Relaxed structures from a DFT study of Rh3Si4 (Pnma)

They can include metastable forms and reference structures, such as a clean host or a free molecule. Learned potentials proposed many of the starting structures, and made any amorphous part.

A crystal (Rh3Si4), relaxed in rev-vdW-DF2:
{"group": "Pnma", "cell": {"a": 18.9, "b": 3.641, "c": 5.842}, "sites": [["Rh", "4c", 0.032, 0.25, 0.1872], ["Rh", "4c", 0.1745, 0.75, 0.6156], ["Rh", "4c", 0.1762, 0.25, 0.0046], ["Si", "4c", 0.0493, 0.75, 0.4791], ["Si", "4c", 0.0902, 0.75, 0.9316], ["Si", "4c", 0.1431, 0.25, 0.3888], ["Si", "4c", 0.2323, 0.75, 0.2207]]}
